Relaxed surfaces of Hg2SnSiAs4 (I-4)

Miller indices refer to the conventional cell with roughly a = 6.1 Å, c = 11.7 Å. A slab's termination, or an adsorbate's site, needn't be the most stable one. Unless it was free, the lattice is the bulk crystal's, which may come from another functional.

A (100) slab (16 As, 8 Hg, 4 Si and 4 Sn atoms), relaxed in r2SCAN+rVV10 with the first 12 atoms held:
32
Lattice="5.9951 0 0 0 11.5198 0 0 0 26.0342" pbc="T T F"
Hg 0 0 11.518
Hg 2.998 2.88 11.518
Sn 0 5.76 11.518
Si 2.998 8.64 11.518
As 1.617 7.295 12.891
As 4.37 9.985 12.899
As 1.381 1.535 13.143
As 4.623 4.225 13.135
Sn 2.998 0 14.516
Si 0 2.88 14.516
Hg 2.998 5.76 14.516
Hg 0 8.64 14.516
As 4.114 3.417 6.937
As 1.968 1.953 7.109
Sn 3.493 11.369 8.079
Si 0.005 2.742 8.504
Hg 3.365 5.189 8.574
Hg 0.088 8.793 9.488
As 4.637 1.424 9.911
As 1.265 4.238 9.869
As 4.235 7.174 10.091
As 1.976 10.287 10.137
As 4.758 1.415 15.944
As 1.021 4.527 15.897
As 4.356 7.184 16.123
As 1.733 9.998 16.165
Hg 2.909 3.033 16.546
Si 2.993 8.502 17.53
Hg 5.628 10.949 17.46
Sn 5.499 5.609 17.955
As 1.03 7.713 18.925
As 4.879 9.177 19.097

A (110) slab (12 As, 6 Hg, 3 Si and 3 Sn atoms), relaxed in r2SCAN+rVV10 with the first 8 atoms held:
24
Lattice="7.1517 0 0 -2.1261 6.8284 0 0 0 25.0566" pbc="T T F"
Hg 3.576 0 11.385
As 3.851 2.643 11.391
Si -1.063 3.414 11.385
As -0.992 5.779 11.379
As 0.024 2.622 13.332
Hg 0 0 13.505
Sn 2.513 3.414 13.505
As 2.53 6.026 13.677
As 3.509 2.401 6.723
As -0.899 6.27 7.036
Hg 5.655 3.685 7.524
Si 3.307 0.336 7.688
Hg 2.593 3.186 9.103
As 2.519 5.91 9.097
Sn 7.1 0.015 9.268
As 0.024 2.622 9.46
As 3.658 2.369 15.607
As -0.771 5.94 15.623
Si 1.44 6.826 15.636
Hg -0.941 3.218 15.763
Sn 6.931 0.375 17.237
Hg 2.083 3.602 17.311
As 2.42 6.209 17.683
As -0.129 2.686 18.264

A (123) slab (20 As, 10 Hg, 5 Si and 5 Sn atoms), relaxed in r2SCAN+rVV10 with the first 15 atoms held:
40
Lattice="7.1517 0 0 -2.5128 13.1679 0 0 0 24.9021" pbc="T T F"
Hg 2.126 1.77 10.437
As 3.465 4.023 10.631
Hg 3.189 12.891 10.987
As -0.37 2.145 11.167
Sn -0.387 10.844 11.537
As 0.747 13.158 12.002
Si 3.189 8.797 12.086
As 4.276 10.883 12.347
Hg -0.387 6.75 12.636
As 0.952 9.003 12.829
Hg 3.189 4.703 13.185
As 4.269 7.125 13.365
Sn -0.387 2.656 13.735
As 0.747 4.969 14.2
Si 3.189 0.609 14.284
As 6.123 2.916 7.661
As 1.261 1.793 7.791
Sn 4.236 1.1 7.986
As 3.292 12.208 8.246
Si -1.626 12.727 8.348
Sn 2.256 5.579 8.757
Hg 1.845 10.127 8.86
As -0.695 10.596 8.861
Hg 5.449 7.486 9.442
As 3.006 8.044 9.814
Si 5.725 3.773 9.872
As -0.062 5.707 10.167
As 4.281 2.707 14.627
As 0.866 0.628 14.896
Hg 3.892 11.387 15.048
Hg 0.601 9.788 15.411
As 1.527 12.265 15.829
Sn 4.279 7.782 15.948
Si 0.681 5.729 16.459
As -1.764 10.043 16.643
Hg 1.15 2.279 16.803
As 1.741 7.813 16.824
Hg 3.961 4.223 16.874
As 5.685 6.071 17.407
As 1.652 4.327 18.129
